Relaxed structures: P4/nmm SrHBr(001) on R-3m RbLaS2(10-14)

9 cells of SrHBr(001) on 4 of RbLaS2(10-14), with [010] along [4-40-1]; the film is strained by +1.6% and −3.9% in the plane and +2.0% along its normal. The learned potential PET-MAD placed the film on the substrate, for up to three pairs of terminations. DFT then relaxed up to 6 Å on each side of the interface, with the rest of the substrate held and the rest of the film rigid, and the same atoms of each slab alone.

The interface (54 Br, 54 H, 24 La, 24 Rb, 48 S and 54 Sr atoms), relaxed in r2SCAN+rVV10:
258
Lattice="8.5906 9.0807 0 -8.5906 9.0807 0 0 0 53.76" pbc="T T F"
S 0.002 1.538 7.258
Rb -6.439 7.984 7.274
Rb -2.144 7.984 7.274
Rb 2.152 7.984 7.274
Rb 6.447 7.984 7.274
S -4.293 10.619 7.258
S 0.002 10.619 7.258
S 4.297 10.619 7.258
La -2.149 3.347 7.556
La 2.146 3.347 7.556
S -4.294 5.352 7.604
S 0.001 5.352 7.604
S 4.296 5.352 7.604
La -2.149 12.428 7.556
La 2.146 12.428 7.556
S 0.001 14.433 7.604
S -2.148 3.536 10.346
S 2.147 3.536 10.346
S -2.148 12.617 10.346
S 2.147 12.617 10.346
Rb 0.001 0.945 10.507
La -4.297 5.535 10.474
La -0.002 5.535 10.474
La 4.293 5.535 10.474
Rb -4.295 10.025 10.507
Rb 0.001 10.025 10.507
Rb 4.296 10.025 10.507
La -0.002 14.615 10.474
S -6.446 7.466 10.678
S -2.151 7.466 10.678
S 2.145 7.466 10.678
S 6.44 7.466 10.678
S -4.295 5.57 13.397
S 0 5.57 13.397
S 4.295 5.57 13.397
S 0 14.65 13.397
Rb -2.148 2.986 13.601
Rb 2.148 2.986 13.601
La -6.443 7.526 13.601
La -2.148 7.526 13.601
La 2.148 7.526 13.601
La 6.443 7.526 13.601
Rb -2.148 12.066 13.601
Rb 2.148 12.066 13.601
S 0 0.402 13.806
S -4.295 9.482 13.806
S 0 9.482 13.806
S 4.295 9.482 13.806
S -6.443 7.601 16.513
S -2.148 7.601 16.513
S 2.148 7.601 16.513
S 6.443 7.601 16.513
La 0 0.477 16.717
Rb -4.295 5.017 16.717
Rb 0 5.017 16.717
Rb 4.295 5.017 16.717
La -4.295 9.558 16.717
La 0 9.558 16.717
La 4.295 9.558 16.717
Rb 0 14.098 16.717
S -2.148 2.433 16.922
S 2.148 2.433 16.922
S -2.148 11.514 16.922
S 2.148 11.514 16.922
S -0.006 0.536 19.64
S 4.3 9.616 19.642
S -4.3 9.614 19.652
S 0.003 9.614 19.653
La -2.148 2.466 19.845
Rb 6.442 7.034 19.813
Rb -6.456 7.055 19.827
Rb -2.149 7.076 19.844
Rb 2.16 7.056 19.829
La 2.151 2.467 19.855
La 2.143 11.549 19.855
La -2.148 11.554 19.863
S -0.008 4.47 20.001
S -4.305 13.524 20.007
S 0.007 13.522 20.006
S 4.303 13.549 20.002
S -2.147 2.638 22.733
S 2.112 2.633 22.744
S 2.181 11.715 22.744
La -4.285 4.638 22.785
La -0.012 4.639 22.783
La 4.28 4.601 22.833
S -2.15 11.712 22.751
La 0.011 13.683 22.832
Rb 4.311 9.089 23.044
Rb 8.573 9.089 23.038
S -2.149 15.491 23.04
S 2.156 6.451 23.108
Rb -4.298 9.097 23.114
Rb -0.001 9.097 23.113
S 2.135 15.532 23.091
S -2.15 6.489 23.179
Br 3.579 4.246 26.273
Br -2.197 10.269 26.344
Br 0.625 13.329 26.269
Br 0.67 1.24 26.353
Br -2.203 4.225 26.373
Br -5.049 7.331 26.425
Br 0.654 7.327 26.42
Br 3.525 10.318 26.354
Br 6.393 7.386 26.486
Sr 0.679 4.27 27.633
Sr -2.197 7.28 27.582
Sr 3.523 7.303 27.621
Sr 3.517 13.348 27.642
Sr -2.196 13.35 27.61
Sr 0.672 16.385 27.625
Sr -5.05 10.314 27.663
Sr 0.656 10.313 27.663
Sr 6.392 10.334 27.668
H -0.749 2.761 29.007
H 2.111 2.768 28.989
H -3.63 5.768 28.993
H -0.765 5.768 28.991
H 2.115 5.763 28.982
H 4.948 5.764 28.986
H -6.498 8.817 29.011
H -3.618 8.809 29.013
H -0.776 8.807 29.012
H 2.102 8.814 29.01
H 4.937 8.827 29.022
H 7.848 8.828 29.022
H -3.624 11.843 28.991
H -0.769 11.843 28.99
H 2.084 11.847 28.991
H 4.943 11.84 29.01
H -0.751 14.844 28.985
H 2.08 14.844 28.985
Sr 6.393 7.297 30.331
Sr 0.669 1.243 30.385
Sr -2.197 4.272 30.366
Sr 3.536 4.27 30.388
Sr -5.056 7.291 30.35
Sr 0.661 7.29 30.351
Sr -2.197 10.315 30.371
Sr 3.527 10.322 30.385
Sr 0.66 13.351 30.391
Br 0.666 4.267 31.561
Br -2.197 7.294 31.561
Br 3.529 7.294 31.561
Br -5.061 10.321 31.561
Br 0.666 10.321 31.561
Br 6.393 10.321 31.561
Br -2.197 13.348 31.561
Br 3.529 13.348 31.561
Br 0.666 16.375 31.561
Br 0.667 1.239 33.787
Br -2.196 4.266 33.787
Br 3.531 4.266 33.787
Br -5.06 7.293 33.787
Br 0.667 7.293 33.787
Br 6.394 7.293 33.787
Br -2.196 10.32 33.787
Br 3.531 10.32 33.787
Br 0.667 13.347 33.787
Sr 0.667 4.265 34.985
Sr -2.197 7.292 34.985
Sr 3.53 7.292 34.985
Sr -5.06 10.319 34.985
Sr 0.667 10.319 34.985
Sr 6.394 10.319 34.985
Sr -2.197 13.346 34.985
Sr 3.53 13.346 34.985
Sr 0.667 16.373 34.985
H -0.766 2.751 36.367
H 2.096 2.752 36.369
H -3.629 5.778 36.367
H -0.767 5.779 36.369
H 2.098 5.778 36.367
H 4.96 5.779 36.369
H -6.493 8.805 36.367
H -3.631 8.806 36.369
H -0.766 8.805 36.367
H 2.096 8.806 36.369
H 4.961 8.805 36.367
H 7.823 8.806 36.369
H -3.629 11.832 36.367
H -0.767 11.833 36.369
H 2.098 11.832 36.367
H 4.96 11.833 36.369
H -0.766 14.859 36.367
H 2.096 14.86 36.369
Sr 0.666 1.24 37.751
Sr -2.197 4.266 37.751
Sr 3.53 4.266 37.751
Sr -5.061 7.293 37.751
Sr 0.666 7.293 37.751
Sr 6.393 7.293 37.751
Sr -2.198 10.32 37.751
Sr 3.529 10.32 37.751
Sr 0.666 13.347 37.751
Br 0.666 4.267 38.948
Br -2.197 7.294 38.948
Br 3.529 7.294 38.948
Br -5.061 10.321 38.948
Br 0.666 10.321 38.948
Br 6.393 10.321 38.948
Br -2.197 13.348 38.948
Br 3.529 13.348 38.948
Br 0.666 16.375 38.948
Br 0.667 1.239 41.175
Br -2.196 4.266 41.175
Br 3.531 4.266 41.175
Br -5.06 7.293 41.175
Br 0.667 7.293 41.175
Br 6.394 7.293 41.175
Br -2.196 10.32 41.175
Br 3.531 10.32 41.175
Br 0.667 13.347 41.175
Sr 0.664 4.267 42.386
Sr -2.2 7.294 42.386
Sr 3.527 7.294 42.386
Sr -5.064 10.321 42.386
Sr 0.664 10.321 42.386
Sr 6.391 10.321 42.386
Sr -2.2 13.348 42.386
Sr 3.527 13.348 42.386
Sr 0.664 16.375 42.386
H -0.77 2.754 43.756
H 2.099 2.753 43.756
H -3.634 5.781 43.756
H -0.765 5.78 43.756
H 2.093 5.781 43.756
H 4.962 5.78 43.756
H -6.497 8.808 43.756
H -3.628 8.807 43.756
H -0.77 8.808 43.756
H 2.099 8.807 43.756
H 4.957 8.808 43.756
H 7.826 8.807 43.756
H -3.634 11.835 43.756
H -0.765 11.834 43.756
H 2.093 11.835 43.756
H 4.962 11.834 43.756
H -0.77 14.862 43.756
H 2.099 14.861 43.756
Sr 0.667 1.242 45.114
Sr -2.196 4.269 45.114
Sr 3.531 4.269 45.114
Sr -5.06 7.296 45.114
Sr 0.667 7.296 45.114
Sr 6.394 7.296 45.114
Sr -2.197 10.323 45.114
Sr 3.531 10.323 45.114
Sr 0.667 13.35 45.114
Br 0.667 4.271 46.429
Br -2.197 7.298 46.429
Br 3.53 7.298 46.429
Br -5.06 10.325 46.429
Br 0.667 10.325 46.429
Br 6.394 10.325 46.429
Br -2.197 13.352 46.429
Br 3.53 13.352 46.429
Br 0.667 16.379 46.429

The strained slab of P4/nmm SrHBr(001) alone (54 Br, 54 H and 54 Sr atoms), relaxed in r2SCAN+rVV10:
162
Lattice="8.5906 9.0807 0 -8.5906 9.0807 0 0 0 33.6" pbc="T T F"
Br 0.668 1.219 6.771
Br -2.195 4.247 6.772
Br 3.531 4.249 6.771
Br -5.058 7.275 6.772
Br 0.668 7.275 6.771
Br 6.395 7.274 6.771
Br -2.195 10.302 6.772
Br 3.532 10.303 6.771
Br 0.668 13.328 6.771
Sr 0.669 4.248 8.058
Sr -2.195 7.275 8.058
Sr 3.532 7.273 8.058
Sr -5.059 10.301 8.057
Sr 0.668 10.302 8.058
Sr 6.396 10.301 8.057
Sr -2.195 13.329 8.058
Sr 3.532 13.327 8.057
Sr 0.668 16.355 8.057
H -0.763 2.732 9.422
H 2.1 2.733 9.422
H -3.627 5.76 9.422
H -0.763 5.76 9.423
H 2.1 5.76 9.423
H 4.963 5.76 9.423
H -6.49 8.787 9.422
H -3.627 8.787 9.422
H -0.763 8.787 9.423
H 2.1 8.787 9.423
H 4.964 8.786 9.422
H 7.827 8.787 9.422
H -3.626 11.814 9.422
H -0.764 11.814 9.422
H 2.1 11.814 9.422
H 4.963 11.813 9.422
H -0.763 14.841 9.422
H 2.1 14.84 9.422
Sr 0.669 1.219 10.793
Sr -2.195 4.246 10.792
Sr 3.532 4.245 10.792
Sr -5.058 7.272 10.792
Sr 0.669 7.273 10.794
Sr 6.396 7.273 10.793
Sr -2.195 10.3 10.793
Sr 3.532 10.299 10.793
Sr 0.669 13.326 10.793
Br 0.669 4.243 11.99
Br -2.195 7.27 11.99
Br 3.532 7.27 11.99
Br -5.058 10.297 11.99
Br 0.669 10.297 11.99
Br 6.396 10.297 11.99
Br -2.194 13.324 11.99
Br 3.533 13.324 11.99
Br 0.669 16.351 11.99
Br 0.67 1.215 14.216
Br -2.193 4.242 14.216
Br 3.534 4.242 14.216
Br -5.057 7.269 14.216
Br 0.67 7.269 14.216
Br 6.397 7.269 14.216
Br -2.193 10.296 14.216
Br 3.534 10.296 14.216
Br 0.67 13.323 14.216
Sr 0.67 4.242 15.414
Sr -2.194 7.269 15.414
Sr 3.533 7.269 15.414
Sr -5.057 10.295 15.414
Sr 0.67 10.295 15.414
Sr 6.397 10.295 15.414
Sr -2.194 13.322 15.414
Sr 3.533 13.322 15.414
Sr 0.67 16.349 15.414
H -0.763 2.728 16.796
H 2.099 2.728 16.798
H -3.626 5.754 16.796
H -0.764 5.755 16.798
H 2.101 5.754 16.796
H 4.963 5.755 16.798
H -6.49 8.781 16.796
H -3.628 8.782 16.798
H -0.763 8.781 16.796
H 2.099 8.782 16.798
H 4.964 8.781 16.796
H 7.826 8.782 16.798
H -3.626 11.808 16.796
H -0.764 11.809 16.798
H 2.101 11.808 16.796
H 4.963 11.809 16.798
H -0.763 14.835 16.796
H 2.099 14.836 16.798
Sr 0.669 1.216 18.179
Sr -2.194 4.243 18.179
Sr 3.532 4.243 18.179
Sr -5.058 7.269 18.179
Sr 0.669 7.269 18.179
Sr 6.396 7.269 18.179
Sr -2.194 10.296 18.179
Sr 3.533 10.296 18.179
Sr 0.669 13.323 18.179
Br 0.669 4.243 19.377
Br -2.195 7.27 19.377
Br 3.532 7.27 19.377
Br -5.058 10.297 19.377
Br 0.669 10.297 19.377
Br 6.396 10.297 19.377
Br -2.194 13.324 19.377
Br 3.533 13.324 19.377
Br 0.669 16.351 19.377
Br 0.67 1.215 21.604
Br -2.193 4.242 21.604
Br 3.534 4.242 21.604
Br -5.057 7.269 21.604
Br 0.67 7.269 21.604
Br 6.397 7.269 21.604
Br -2.193 10.296 21.604
Br 3.534 10.296 21.604
Br 0.67 13.323 21.604
Sr 0.667 4.244 22.815
Sr -2.197 7.27 22.815
Sr 3.53 7.27 22.815
Sr -5.061 10.297 22.815
Sr 0.667 10.297 22.815
Sr 6.394 10.297 22.815
Sr -2.197 13.324 22.815
Sr 3.53 13.324 22.815
Sr 0.667 16.351 22.815
H -0.767 2.73 24.185
H 2.102 2.73 24.185
H -3.631 5.757 24.185
H -0.762 5.756 24.185
H 2.096 5.757 24.185
H 4.965 5.756 24.185
H -6.494 8.784 24.185
H -3.625 8.783 24.185
H -0.767 8.784 24.185
H 2.102 8.783 24.185
H 4.96 8.784 24.185
H 7.829 8.783 24.185
H -3.631 11.811 24.185
H -0.762 11.81 24.185
H 2.096 11.811 24.185
H 4.965 11.81 24.185
H -0.767 14.838 24.185
H 2.102 14.837 24.185
Sr 0.67 1.218 25.543
Sr -2.193 4.245 25.543
Sr 3.534 4.245 25.543
Sr -5.057 7.272 25.543
Sr 0.67 7.272 25.543
Sr 6.397 7.272 25.543
Sr -2.193 10.299 25.543
Sr 3.534 10.299 25.543
Sr 0.67 13.326 25.543
Br 0.67 4.247 26.858
Br -2.194 7.274 26.858
Br 3.533 7.274 26.858
Br -5.057 10.301 26.858
Br 0.67 10.301 26.858
Br 6.397 10.301 26.858
Br -2.194 13.328 26.858
Br 3.533 13.328 26.858
Br 0.67 16.355 26.858
